Relaxed structures: Pm-3m TlBr(110) on Fd-3m Ge(110)

3 cells of TlBr(110) on 3 of Ge(110), with [1-11] along [1-1-2]; the film is strained by +1.2% and +1.2% in the plane and −0.9% along its normal. The learned potential PET-MAD placed the film on the substrate, for up to three pairs of terminations. DFT then relaxed up to 6 Å on each side of the interface, with the rest of the substrate held and the rest of the film rigid, and the same atoms of each slab alone.

The interface (21 Br, 66 Ge, 6 H and 21 Tl atoms), relaxed in r2SCAN+rVV10:
114
Lattice="4.0008 5.658 0 -8.0016 5.658 0 0 0 56" pbc="T T F"
H 0.011 1.942 7.403
H -6 5.136 7.399
H -1.999 5.136 7.399
H 2.002 5.136 7.399
H -3.99 7.6 7.403
H 0.011 7.6 7.403
Ge -3.997 2.852 8.645
Ge 0.004 2.852 8.645
Ge -1.997 4.229 8.645
Ge 2.004 4.229 8.645
Ge -3.997 8.509 8.645
Ge -1.997 9.887 8.645
Ge 0.004 1.418 10.616
Ge -5.998 5.659 10.617
Ge -1.997 5.659 10.617
Ge 2.004 5.659 10.617
Ge -3.997 7.076 10.616
Ge 0.004 7.076 10.616
Ge -3.999 2.829 12.619
Ge 0.002 2.829 12.619
Ge -5.999 4.246 12.618
Ge -1.998 4.246 12.618
Ge 2.003 4.246 12.618
Ge -3.999 8.487 12.619
Ge 0 1.415 14.619
Ge -6.001 5.658 14.619
Ge -2 5.658 14.619
Ge 2 5.658 14.619
Ge -4.001 7.072 14.619
Ge 0 7.072 14.619
Ge -4.001 2.829 16.62
Ge 0 2.829 16.62
Ge -6.001 4.244 16.62
Ge -2 4.244 16.62
Ge 2 4.244 16.62
Ge -4.001 8.487 16.62
Ge 0 1.415 18.62
Ge -6.001 5.658 18.62
Ge -2 5.658 18.62
Ge 2 5.658 18.62
Ge -4.001 7.072 18.62
Ge 0 7.072 18.62
Ge -4.001 2.829 20.621
Ge 0 2.829 20.621
Ge -6.001 4.244 20.621
Ge -2 4.244 20.621
Ge 2 4.244 20.621
Ge -4.001 8.487 20.621
Ge 0 1.415 22.621
Ge -6.001 5.658 22.621
Ge -2 5.658 22.621
Ge 2 5.658 22.621
Ge -4.001 7.072 22.621
Ge 0 7.072 22.621
Ge -0.014 2.84 24.612
Ge -6.01 4.25 24.627
Ge 2.011 4.221 24.598
Ge -2.004 4.257 24.63
Ge -3.996 8.471 24.615
Ge 0.001 8.48 24.637
Ge -0.031 1.453 26.63
Ge 2.014 5.604 26.605
Ge -6.006 5.713 26.606
Ge 0.003 7.012 26.626
Ge -3.979 7.096 26.623
Ge -2.025 5.618 26.656
Ge -2.103 9.708 28.416
Ge -3.886 3.008 28.453
Ge -0.133 3 28.628
Ge 2.096 4.066 28.588
Ge -3.988 8.179 28.826
Ge -2.04 4.588 28.911
Tl 2.987 6.298 29.961
Br -6.085 5.283 30.555
Br 0.023 7.431 30.654
Tl -3.188 6.608 31.219
Tl -0.637 3.713 32.008
Br -5.617 8.945 32.027
Tl -4.888 6.821 34.418
Br -0.196 1.905 34.545
Br -1.385 5.738 34.483
Tl -3.675 2.905 34.559
Br -2.754 9.481 34.585
Tl 2.011 4.841 34.682
Tl -0.818 3.859 37.297
Br -4.152 4.802 37.297
Tl -7.486 5.745 37.297
Br 1.183 6.688 37.297
Tl -2.151 7.631 37.297
Br -5.486 8.574 37.297
Br -0.151 1.973 40.066
Tl -3.485 2.916 40.066
Tl 1.849 4.802 40.066
Br -1.485 5.745 40.066
Tl -4.819 6.688 40.066
Br -2.818 9.517 40.066
Tl -0.818 3.859 42.835
Br -4.152 4.802 42.835
Tl -7.486 5.745 42.835
Br 1.183 6.688 42.835
Tl -2.151 7.631 42.835
Br -5.486 8.574 42.835
Br -0.155 1.987 45.692
Tl -3.485 2.922 45.69
Tl 1.85 4.808 45.69
Br -1.488 5.759 45.692
Tl -4.819 6.694 45.69
Br -2.822 9.531 45.692
Tl -0.823 3.867 48.404
Br -4.172 4.817 48.401
Tl -7.491 5.753 48.404
Br 1.163 6.703 48.401
Tl -2.156 7.639 48.404
Br -5.505 8.589 48.401

The strained slab of Pm-3m TlBr(110) alone (21 Br and 21 Tl atoms), relaxed in r2SCAN+rVV10:
42
Lattice="4.0008 5.658 0 -8.0016 5.658 0 0 0 30.24" pbc="T T F"
Br -4.176 4.714 6.822
Br 1.158 6.6 6.822
Br -5.51 8.486 6.822
Tl -0.837 3.771 6.865
Tl -7.505 5.657 6.865
Tl -2.171 7.543 6.865
Br -0.171 1.883 9.504
Tl -3.504 2.824 9.508
Tl 1.831 4.71 9.508
Br -1.504 5.655 9.504
Tl -4.837 6.596 9.508
Br -2.838 9.427 9.504
Tl -0.834 3.76 12.345
Br -4.168 4.704 12.345
Tl -7.502 5.646 12.345
Br 1.167 6.59 12.345
Tl -2.167 7.532 12.345
Br -5.501 8.476 12.345
Br -0.167 1.875 15.114
Tl -3.501 2.817 15.114
Tl 1.834 4.704 15.114
Br -1.5 5.646 15.114
Tl -4.834 6.59 15.114
Br -2.834 9.418 15.114
Tl -0.834 3.76 17.883
Br -4.168 4.704 17.883
Tl -7.502 5.646 17.883
Br 1.167 6.59 17.883
Tl -2.167 7.532 17.883
Br -5.501 8.476 17.883
Br -0.17 1.888 20.739
Tl -3.501 2.823 20.738
Tl 1.834 4.709 20.738
Br -1.504 5.66 20.739
Tl -4.834 6.595 20.738
Br -2.838 9.432 20.739
Br -4.188 4.719 23.449
Br 1.147 6.605 23.449
Br -5.521 8.491 23.449
Tl -0.838 3.768 23.451
Tl -7.507 5.654 23.451
Tl -2.172 7.541 23.451
